Relaxed structures: P4/nmm SnO(001) on Fm-3m NaCl(100)

5 cells of SnO(001) on 5 of NaCl(100), with [1-20] along [01-3]; the film is strained by +3.4% and +3.4% in the plane and −0.7% along its normal. The learned potential PET-MAD placed the film on the substrate, for up to three pairs of terminations. DFT then relaxed up to 6 Å on each side of the interface, with the rest of the substrate held and the rest of the film rigid, and the same atoms of each slab alone.

The interface (35 Cl, 35 Na, 50 O and 50 Sn atoms), relaxed in r2SCAN+rVV10:
170
Lattice="3.9255 7.8509 0 -7.8509 3.9255 0 0 0 56" pbc="T T F"
Cl -1.96 1.96 7.141
Cl -5.885 5.886 7.141
Cl -1.96 5.886 7.141
Cl 1.966 5.886 7.141
Cl -1.96 9.811 7.141
Na -7.848 3.925 7.247
Na -3.922 3.925 7.247
Na 0.003 3.924 7.247
Na -3.922 7.85 7.247
Na 0.003 7.85 7.247
Na -1.952 1.968 9.954
Cl -7.848 3.925 9.986
Cl -3.923 3.925 9.986
Cl 0.002 3.925 9.986
Na -5.877 5.893 9.954
Na -1.952 5.893 9.954
Na 1.974 5.893 9.954
Cl -3.923 7.85 9.986
Cl 0.003 7.85 9.986
Na -1.952 9.819 9.954
Na 0 0 12.753
Cl -1.963 1.963 12.753
Na -3.926 3.925 12.753
Na 0 3.925 12.753
Cl -5.888 5.888 12.753
Cl -1.963 5.888 12.753
Cl 1.963 5.888 12.753
Na -3.925 7.851 12.753
Na 0 7.851 12.753
Cl -1.963 9.814 12.753
Cl 0 0 15.528
Na -1.963 1.963 15.528
Cl -3.926 3.925 15.528
Cl 0 3.925 15.528
Na -5.888 5.888 15.528
Na -1.963 5.888 15.528
Na 1.963 5.888 15.528
Cl -3.925 7.851 15.528
Cl 0 7.851 15.528
Na -1.963 9.814 15.528
Na 0 0 18.304
Cl -1.963 1.963 18.304
Na -3.926 3.925 18.304
Na 0 3.925 18.304
Cl -5.888 5.888 18.304
Cl -1.963 5.888 18.304
Cl 1.963 5.888 18.304
Na -3.925 7.851 18.304
Na 0 7.851 18.304
Cl -1.963 9.814 18.304
Na -1.97 1.959 21.079
Cl -7.842 3.929 21.076
Cl -3.933 3.937 21.082
Cl 0 3.928 21.082
Na -5.897 5.894 21.111
Na -1.961 5.886 21.107
Na 1.963 5.899 21.088
Cl -3.928 7.845 21.083
Cl -0.013 7.849 21.072
Na -1.964 9.814 21.1
Cl -1.986 1.949 23.826
Na -7.845 3.929 23.838
Na -3.931 3.936 23.824
Na -0.003 3.928 23.837
Na -3.931 7.85 23.818
Na -0.012 7.851 23.836
Cl -1.954 5.878 23.934
Cl 1.976 5.917 23.854
Cl -1.962 9.81 23.901
Cl -5.908 5.904 23.953
Sn -3.888 5.688 27.446
Sn -0.724 8.044 27.421
Sn -3.125 11.213 27.431
Sn -1.508 2.581 27.487
Sn 1.592 4.882 27.474
O -5.476 4.504 28.546
O -2.296 6.888 28.523
O -1.926 9.625 28.487
O -4.677 10.007 28.546
O -0.355 0.989 28.589
O 0.045 3.737 28.645
O -2.718 4.145 28.594
O 0.431 6.483 28.56
O -5.048 7.241 28.581
O 0.824 9.232 28.55
Sn -4.299 2.939 29.65
Sn -3.474 8.448 29.639
Sn -1.145 5.331 29.69
Sn -6.622 6.07 29.703
Sn 1.996 7.655 29.668
Sn -1.529 2.561 32.1
Sn 1.611 4.916 32.1
Sn -3.884 5.701 32.1
Sn -0.744 8.056 32.1
Sn -3.099 11.197 32.1
O -0.351 0.989 33.214
O 0.04 3.738 33.213
O -2.707 4.129 33.214
O -5.456 4.523 33.213
O 0.434 6.484 33.214
O -2.315 6.878 33.213
O -5.062 7.27 33.214
O 0.825 9.233 33.213
O -1.922 9.625 33.214
O -4.671 10.019 33.213
Sn -4.277 2.954 34.324
Sn -1.137 5.309 34.324
Sn -6.632 6.094 34.324
Sn 2.004 7.664 34.324
Sn -3.492 8.45 34.324
Sn -1.529 2.561 36.838
Sn 1.611 4.916 36.838
Sn -3.884 5.701 36.838
Sn -0.744 8.056 36.838
Sn -3.099 11.197 36.838
O -0.351 0.989 37.952
O 0.04 3.738 37.951
O -2.707 4.129 37.952
O -5.456 4.523 37.951
O 0.434 6.484 37.952
O -2.315 6.878 37.951
O -5.062 7.27 37.952
O 0.825 9.233 37.951
O -1.922 9.625 37.952
O -4.671 10.019 37.951
Sn -4.277 2.954 39.062
Sn -1.137 5.309 39.062
Sn -6.632 6.094 39.062
Sn 2.004 7.664 39.062
Sn -3.492 8.45 39.062
Sn -1.529 2.561 41.576
Sn 1.611 4.916 41.576
Sn -3.884 5.701 41.576
Sn -0.744 8.056 41.576
Sn -3.099 11.197 41.576
O -0.351 0.989 42.69
O 0.04 3.738 42.689
O -2.707 4.129 42.69
O -5.456 4.523 42.689
O 0.434 6.484 42.69
O -2.315 6.878 42.689
O -5.062 7.27 42.69
O 0.825 9.233 42.689
O -1.922 9.625 42.69
O -4.671 10.019 42.689
Sn -4.277 2.954 43.8
Sn -1.137 5.309 43.8
Sn -6.632 6.094 43.8
Sn 2.004 7.664 43.8
Sn -3.492 8.45 43.8
Sn -1.521 2.569 46.443
Sn 1.62 4.924 46.443
Sn -3.876 5.71 46.443
Sn -0.736 8.065 46.443
Sn -3.091 11.205 46.443
O -0.344 0.998 47.558
O 0.047 3.746 47.557
O -2.7 4.138 47.558
O -5.449 4.531 47.557
O 0.441 6.494 47.558
O -2.308 6.886 47.557
O -5.055 7.279 47.558
O 0.832 9.242 47.557
O -1.915 9.634 47.558
O -4.664 10.027 47.557
Sn -4.268 2.962 48.672
Sn -1.128 5.317 48.672
Sn -6.623 6.102 48.672
Sn 2.013 7.673 48.672
Sn -3.483 8.458 48.672

The strained slab of P4/nmm SnO(001) alone (50 O and 50 Sn atoms), relaxed in r2SCAN+rVV10:
100
Lattice="3.9255 7.8509 0 -7.8509 3.9255 0 0 0 34.56" pbc="T T F"
Sn -1.538 2.557 6.628
Sn 1.603 4.912 6.628
Sn -3.893 5.697 6.628
Sn -0.753 8.053 6.627
Sn -3.108 11.193 6.627
O -0.361 0.986 7.742
O 0.032 3.735 7.742
O -2.716 4.127 7.742
O -5.463 4.519 7.742
O 0.424 6.482 7.742
O -2.323 6.875 7.742
O -5.071 7.267 7.742
O 0.817 9.23 7.742
O -1.931 9.623 7.742
O -4.678 10.015 7.742
Sn -4.286 2.949 8.854
Sn -1.146 5.305 8.854
Sn -6.641 6.09 8.854
Sn 1.995 7.66 8.854
Sn -3.501 8.445 8.854
Sn -1.544 2.552 11.426
Sn 1.596 4.908 11.426
Sn -3.9 5.693 11.426
Sn -0.759 8.048 11.426
Sn -3.115 11.188 11.426
O -0.367 0.98 12.54
O 0.025 3.729 12.539
O -2.722 4.121 12.54
O -5.471 4.514 12.539
O 0.418 6.476 12.54
O -2.331 6.87 12.539
O -5.077 7.261 12.54
O 0.81 9.225 12.539
O -1.937 9.616 12.54
O -4.686 10.01 12.539
Sn -4.292 2.945 13.65
Sn -1.152 5.301 13.65
Sn -6.648 6.086 13.65
Sn 1.988 7.656 13.65
Sn -3.507 8.441 13.65
Sn -1.544 2.552 16.164
Sn 1.596 4.908 16.164
Sn -3.9 5.693 16.164
Sn -0.759 8.048 16.164
Sn -3.115 11.188 16.164
O -0.367 0.98 17.278
O 0.025 3.729 17.277
O -2.722 4.121 17.278
O -5.471 4.514 17.277
O 0.418 6.476 17.278
O -2.331 6.87 17.277
O -5.077 7.261 17.278
O 0.81 9.225 17.277
O -1.937 9.616 17.278
O -4.686 10.01 17.277
Sn -4.292 2.945 18.389
Sn -1.152 5.301 18.389
Sn -6.648 6.086 18.389
Sn 1.988 7.656 18.389
Sn -3.507 8.441 18.389
Sn -1.544 2.552 20.902
Sn 1.596 4.908 20.902
Sn -3.9 5.693 20.902
Sn -0.759 8.048 20.902
Sn -3.115 11.188 20.902
O -0.367 0.98 22.017
O 0.025 3.729 22.016
O -2.722 4.121 22.017
O -5.471 4.514 22.016
O 0.418 6.476 22.017
O -2.331 6.87 22.016
O -5.077 7.261 22.017
O 0.81 9.225 22.016
O -1.937 9.616 22.017
O -4.686 10.01 22.016
Sn -4.292 2.945 23.127
Sn -1.152 5.301 23.127
Sn -6.648 6.086 23.127
Sn 1.988 7.656 23.127
Sn -3.507 8.441 23.127
Sn -1.536 2.561 25.769
Sn 1.605 4.916 25.769
Sn -3.891 5.701 25.769
Sn -0.751 8.056 25.769
Sn -3.106 11.197 25.769
O -0.36 0.989 26.884
O 0.032 3.737 26.883
O -2.715 4.13 26.884
O -5.464 4.522 26.883
O 0.426 6.485 26.884
O -2.324 6.878 26.883
O -5.07 7.27 26.884
O 0.817 9.233 26.883
O -1.93 9.625 26.884
O -4.679 10.018 26.883
Sn -4.283 2.954 27.998
Sn -1.143 5.309 27.998
Sn -6.639 6.094 27.998
Sn 1.997 7.664 27.998
Sn -3.498 8.449 27.998
